Relaxed surfaces of FeCo3Al2 (P4/mmm)

Miller indices refer to the conventional cell with roughly a = 2.9 Å, c = 8.6 Å. A slab's termination, or an adsorbate's site, needn't be the most stable one. Unless it was free, the lattice is the bulk crystal's, which may come from another functional.

A (110) slab (10 Al, 15 Co and 5 Fe atoms, net moment 23.3 μB), relaxed in RPBE:
30
Lattice="4.077 0 0 0 8.6201 0 0 0 22.294" pbc="T T F"
Al 0 2.863 6.977
Al 0 5.758 6.977
Fe 0 0 7.083
Co 2.038 4.31 7.11
Co 2.038 1.413 7.155
Co 2.038 7.207 7.155
Fe 2.038 0 9.088
Co 0 1.388 9.11
Al 2.038 2.883 9.109
Co 0 4.31 9.126
Al 2.038 5.737 9.109
Co 0 7.232 9.11
Fe 0 0 11.147
Co 2.038 1.39 11.147
Al 0 2.868 11.147
Co 2.038 4.31 11.147
Al 0 5.752 11.147
Co 2.038 7.23 11.147
Fe 2.038 0 13.206
Co 0 1.388 13.184
Al 2.038 2.883 13.185
Co 0 4.31 13.168
Al 2.038 5.737 13.185
Co 0 7.232 13.184
Co 2.038 1.413 15.139
Co 2.038 7.207 15.139
Fe 0 0 15.211
Co 2.038 4.31 15.184
Al 0 2.863 15.317
Al 0 5.758 15.317

A (110) slab with H added as an adsorbate (20 Al, 30 Co, 10 Fe and 1 H atoms, net moment 46.7 μB), relaxed in RPBE with the first 36 atoms held:
61
Lattice="8.154 0 0 0 8.6201 0 0 0 22.294" pbc="T T F"
Al 0 2.863 5.727
Al 4.077 2.863 5.727
Al 0 5.758 5.727
Al 4.077 5.758 5.727
Fe 0 0 5.833
Fe 4.077 0 5.833
Co 2.038 1.413 5.905
Co 6.115 1.413 5.905
Co 2.038 4.31 5.86
Co 6.115 4.31 5.86
Co 2.038 7.207 5.905
Co 6.115 7.207 5.905
Fe 2.038 0 7.838
Fe 6.115 0 7.838
Co 0 1.388 7.86
Co 4.077 1.388 7.86
Al 2.038 2.883 7.859
Al 6.115 2.883 7.859
Co 0 4.31 7.876
Co 4.077 4.31 7.876
Al 2.038 5.737 7.859
Al 6.115 5.737 7.859
Co 0 7.232 7.86
Co 4.077 7.232 7.86
Fe 0 0 9.897
Fe 4.077 0 9.897
Co 2.038 1.39 9.897
Co 6.115 1.39 9.897
Al 0 2.868 9.897
Al 4.077 2.868 9.897
Co 2.038 4.31 9.897
Co 6.115 4.31 9.897
Al 0 5.752 9.897
Al 4.077 5.752 9.897
Co 2.038 7.23 9.897
Co 6.115 7.23 9.897
Fe 2.041 0 11.94
Co 4.077 1.388 11.936
Co 8.153 1.387 11.937
Al 2.038 2.877 11.941
Al 6.115 2.884 11.933
Co 0.001 4.31 11.915
Co 4.076 4.31 11.912
Al 2.038 5.743 11.941
Al 6.115 5.736 11.933
Co 4.077 7.232 11.936
Co 8.153 7.234 11.937
Fe 6.119 0 11.958
Co 2.04 1.392 13.917
Co 6.112 1.416 13.884
Co 2.035 4.31 13.922
Co 6.117 4.31 13.924
Co 2.04 7.228 13.917
Co 6.112 7.204 13.884
Fe 4.101 0 13.978
Fe 8.136 0 13.991
Al 0.003 2.857 14.069
Al 4.07 2.864 14.065
Al 0.003 5.763 14.069
Al 4.07 5.756 14.065
H 1.661 0 14.871

A (110) slab with H added as an adsorbate (20 Al, 30 Co, 10 Fe and 1 H atoms, net moment 46.9 μB), relaxed in RPBE with the first 36 atoms held:
61
Lattice="8.154 0 0 0 8.6201 0 0 0 22.294" pbc="T T F"
Al 0 2.863 5.727
Al 4.077 2.863 5.727
Al 0 5.758 5.727
Al 4.077 5.758 5.727
Fe 0 0 5.833
Fe 4.077 0 5.833
Co 2.038 1.413 5.905
Co 6.115 1.413 5.905
Co 2.038 4.31 5.86
Co 6.115 4.31 5.86
Co 2.038 7.207 5.905
Co 6.115 7.207 5.905
Fe 2.038 0 7.838
Fe 6.115 0 7.838
Co 0 1.388 7.86
Co 4.077 1.388 7.86
Al 2.038 2.883 7.859
Al 6.115 2.883 7.859
Co 0 4.31 7.876
Co 4.077 4.31 7.876
Al 2.038 5.737 7.859
Al 6.115 5.737 7.859
Co 0 7.232 7.86
Co 4.077 7.232 7.86
Fe 0 0 9.897
Fe 4.077 0 9.897
Co 2.038 1.39 9.897
Co 6.115 1.39 9.897
Al 0 2.868 9.897
Al 4.077 2.868 9.897
Co 2.038 4.31 9.897
Co 6.115 4.31 9.897
Al 0 5.752 9.897
Al 4.077 5.752 9.897
Co 2.038 7.23 9.897
Co 6.115 7.23 9.897
Fe 2.038 0 11.94
Co -0.001 1.385 11.939
Co 4.078 1.385 11.939
Al 2.038 2.879 11.931
Al 6.115 2.882 11.934
Co 4.078 4.31 11.912
Co 8.153 4.31 11.912
Al 2.038 5.741 11.931
Al 6.115 5.738 11.934
Co -0.001 7.235 11.939
Co 4.078 7.235 11.939
Fe 6.115 0 11.961
Co 2.038 1.413 13.913
Co 6.115 1.41 13.888
Co 2.038 4.31 13.909
Co 6.115 4.31 13.92
Co 2.038 7.207 13.913
Co 6.115 7.21 13.888
Fe 4.082 0 13.996
Fe 8.149 0 13.996
Al 0.001 2.865 14.069
Al 4.076 2.865 14.069
Al 0.001 5.755 14.069
Al 4.076 5.755 14.069
H 2.038 0 14.869

A (110) slab with H added as an adsorbate (20 Al, 30 Co, 10 Fe and 1 H atoms, net moment 47.7 μB), relaxed in RPBE with the first 36 atoms held:
61
Lattice="8.154 0 0 0 8.6201 0 0 0 22.294" pbc="T T F"
Al 0 2.863 5.727
Al 4.077 2.863 5.727
Al 0 5.758 5.727
Al 4.077 5.758 5.727
Fe 0 0 5.833
Fe 4.077 0 5.833
Co 2.038 1.413 5.905
Co 6.115 1.413 5.905
Co 2.038 4.31 5.86
Co 6.115 4.31 5.86
Co 2.038 7.207 5.905
Co 6.115 7.207 5.905
Fe 2.038 0 7.838
Fe 6.115 0 7.838
Co 0 1.388 7.86
Co 4.077 1.388 7.86
Al 2.038 2.883 7.859
Al 6.115 2.883 7.859
Co 0 4.31 7.876
Co 4.077 4.31 7.876
Al 2.038 5.737 7.859
Al 6.115 5.737 7.859
Co 0 7.232 7.86
Co 4.077 7.232 7.86
Fe 0 0 9.897
Fe 4.077 0 9.897
Co 2.038 1.39 9.897
Co 6.115 1.39 9.897
Al 0 2.868 9.897
Al 4.077 2.868 9.897
Co 2.038 4.31 9.897
Co 6.115 4.31 9.897
Al 0 5.752 9.897
Al 4.077 5.752 9.897
Co 2.038 7.23 9.897
Co 6.115 7.23 9.897
Co 4.071 1.385 11.935
Co 8.15 1.389 11.936
Al 2.042 2.882 11.929
Al 6.116 2.876 11.931
Co 0.004 4.31 11.915
Co 4.097 4.31 11.923
Al 2.042 5.738 11.929
Al 6.116 5.745 11.929
Co 4.071 7.236 11.935
Co 8.15 7.23 11.937
Fe 2.033 0 11.961
Fe 6.112 0 11.957
Co 2.019 1.425 13.891
Co 6.101 1.402 13.884
Co 2.023 4.309 13.905
Co 6.095 4.316 13.924
Co 2.018 7.195 13.891
Co 6.099 7.219 13.882
Fe 4.052 0 13.96
Fe 8.146 0 13.962
Al 4.067 2.87 14.063
Al 8.132 2.892 14.072
Al 8.133 5.727 14.073
Al 4.064 5.751 14.062
H 6.944 4.351 15.218

A (110) slab with CH3 added as an adsorbate (20 Al, 1 C, 30 Co, 10 Fe and 3 H atoms, net moment 46.5 μB), relaxed in RPBE with the first 36 atoms held:
64
Lattice="8.154 0 0 0 8.6201 0 0 0 22.294" pbc="T T F"
Al 0 2.863 5.727
Al 4.077 2.863 5.727
Al 0 5.758 5.727
Al 4.077 5.758 5.727
Fe 0 0 5.833
Fe 4.077 0 5.833
Co 2.038 1.413 5.905
Co 6.115 1.413 5.905
Co 2.038 4.31 5.86
Co 6.115 4.31 5.86
Co 2.038 7.207 5.905
Co 6.115 7.207 5.905
Fe 2.038 0 7.838
Fe 6.115 0 7.838
Co 0 1.388 7.86
Co 4.077 1.388 7.86
Al 2.038 2.883 7.859
Al 6.115 2.883 7.859
Co 0 4.31 7.876
Co 4.077 4.31 7.876
Al 2.038 5.737 7.859
Al 6.115 5.737 7.859
Co 0 7.232 7.86
Co 4.077 7.232 7.86
Fe 0 0 9.897
Fe 4.077 0 9.897
Co 2.038 1.39 9.897
Co 6.115 1.39 9.897
Al 0 2.868 9.897
Al 4.077 2.868 9.897
Co 2.038 4.31 9.897
Co 6.115 4.31 9.897
Al 0 5.752 9.897
Al 4.077 5.752 9.897
Co 2.038 7.23 9.897
Co 6.115 7.23 9.897
Fe 2.037 0 11.949
Co 0.005 1.387 11.939
Co 4.072 1.391 11.933
Al 6.115 2.888 11.928
Co 0.004 4.31 11.91
Co 4.071 4.31 11.91
Al 6.115 5.732 11.928
Co 0.005 7.233 11.939
Co 4.072 7.229 11.933
Fe 6.128 0 11.95
Al 2.04 2.872 11.959
Al 2.04 5.748 11.959
Fe 4.136 0 13.938
Co 6.117 1.415 13.871
Co 2.033 4.31 13.939
Co 6.112 4.31 13.924
Co 6.117 7.205 13.871
Fe 8.128 0 14.003
Co 2.044 1.361 13.959
Al 8.15 2.863 14.042
Al 8.15 5.758 14.042
Co 2.044 7.26 13.96
Al 4.072 2.859 14.052
Al 4.072 5.761 14.052
C 1.458 0 15.589
H 2.037 0.891 15.948
H 2.037 7.73 15.949
H 0.516 0.001 16.177

A (110) slab with CH3 added as an adsorbate (20 Al, 1 C, 30 Co, 10 Fe and 3 H atoms, net moment 48.1 μB), relaxed in RPBE with the first 36 atoms held:
64
Lattice="8.154 0 0 0 8.6201 0 0 0 22.294" pbc="T T F"
Al 0 2.863 5.727
Al 4.077 2.863 5.727
Al 0 5.758 5.727
Al 4.077 5.758 5.727
Fe 0 0 5.833
Fe 4.077 0 5.833
Co 2.038 1.413 5.905
Co 6.115 1.413 5.905
Co 2.038 4.31 5.86
Co 6.115 4.31 5.86
Co 2.038 7.207 5.905
Co 6.115 7.207 5.905
Fe 2.038 0 7.838
Fe 6.115 0 7.838
Co 0 1.388 7.86
Co 4.077 1.388 7.86
Al 2.038 2.883 7.859
Al 6.115 2.883 7.859
Co 0 4.31 7.876
Co 4.077 4.31 7.876
Al 2.038 5.737 7.859
Al 6.115 5.737 7.859
Co 0 7.232 7.86
Co 4.077 7.232 7.86
Fe 0 0 9.897
Fe 4.077 0 9.897
Co 2.038 1.39 9.897
Co 6.115 1.39 9.897
Al 0 2.868 9.897
Al 4.077 2.868 9.897
Co 2.038 4.31 9.897
Co 6.115 4.31 9.897
Al 0 5.752 9.897
Al 4.077 5.752 9.897
Co 2.038 7.23 9.897
Co 6.115 7.23 9.897
Co 4.08 1.392 11.942
Co 8.149 1.382 11.932
Al 2.037 2.881 11.918
Al 6.118 2.873 11.93
Co 4.084 4.304 11.923
Co 8.144 4.316 11.913
Al 2.04 5.745 11.918
Co 4.089 7.231 11.933
Co 8.146 7.234 11.934
Fe 2.041 8.61 11.946
Fe 6.118 0.014 11.977
Al 6.116 5.728 11.959
Co 2.06 1.382 13.868
Co 2.063 4.343 13.881
Co 2.043 7.203 13.88
Co 6.126 7.215 13.905
Fe 0.005 0 13.962
Co 6.139 1.48 13.962
Al 0.102 2.866 13.99
Al 4.026 2.867 14.044
Co 6.163 4.213 13.983
Fe 4.076 8.602 13.953
Al 0.002 5.742 14.06
Al 4.097 5.747 14.055
C 5.571 2.862 15.634
H 6.155 3.77 15.946
H 6.148 1.984 16.008
H 4.642 2.89 16.235

A (110) slab (20 Al, 30 Co and 10 Fe atoms, net moment 46.7 μB), relaxed in RPBE with the first 36 atoms held:
60
Lattice="8.154 0 0 0 8.6201 0 0 0 22.294" pbc="T T F"
Al 0 2.863 5.727
Al 4.077 2.863 5.727
Al 0 5.758 5.727
Al 4.077 5.758 5.727
Fe 0 0 5.833
Fe 4.077 0 5.833
Co 2.038 1.413 5.905
Co 6.115 1.413 5.905
Co 2.038 4.31 5.86
Co 6.115 4.31 5.86
Co 2.038 7.207 5.905
Co 6.115 7.207 5.905
Fe 2.038 0 7.838
Fe 6.115 0 7.838
Co 0 1.388 7.86
Co 4.077 1.388 7.86
Al 2.038 2.883 7.859
Al 6.115 2.883 7.859
Co 0 4.31 7.876
Co 4.077 4.31 7.876
Al 2.038 5.737 7.859
Al 6.115 5.737 7.859
Co 0 7.232 7.86
Co 4.077 7.232 7.86
Fe 0 0 9.897
Fe 4.077 0 9.897
Co 2.038 1.39 9.897
Co 6.115 1.39 9.897
Al 0 2.868 9.897
Al 4.077 2.868 9.897
Co 2.038 4.31 9.897
Co 6.115 4.31 9.897
Al 0 5.752 9.897
Al 4.077 5.752 9.897
Co 2.038 7.23 9.897
Co 6.115 7.23 9.897
Co 0.001 1.388 11.934
Co 4.077 1.388 11.934
Al 2.039 2.883 11.936
Al 6.115 2.883 11.936
Co 0.001 4.31 11.918
Co 4.076 4.31 11.918
Al 2.039 5.737 11.936
Al 6.115 5.737 11.936
Co 0.001 7.232 11.934
Co 4.077 7.232 11.934
Fe 2.038 0 11.957
Fe 6.116 0 11.957
Co 2.038 1.411 13.888
Co 6.115 1.412 13.889
Co 2.038 4.31 13.932
Co 6.115 4.31 13.931
Co 2.038 7.21 13.888
Co 6.115 7.208 13.889
Fe 0 0 13.961
Fe 4.076 0 13.96
Al 0 2.862 14.068
Al 4.076 2.863 14.068
Al 0 5.758 14.068
Al 4.076 5.758 14.068
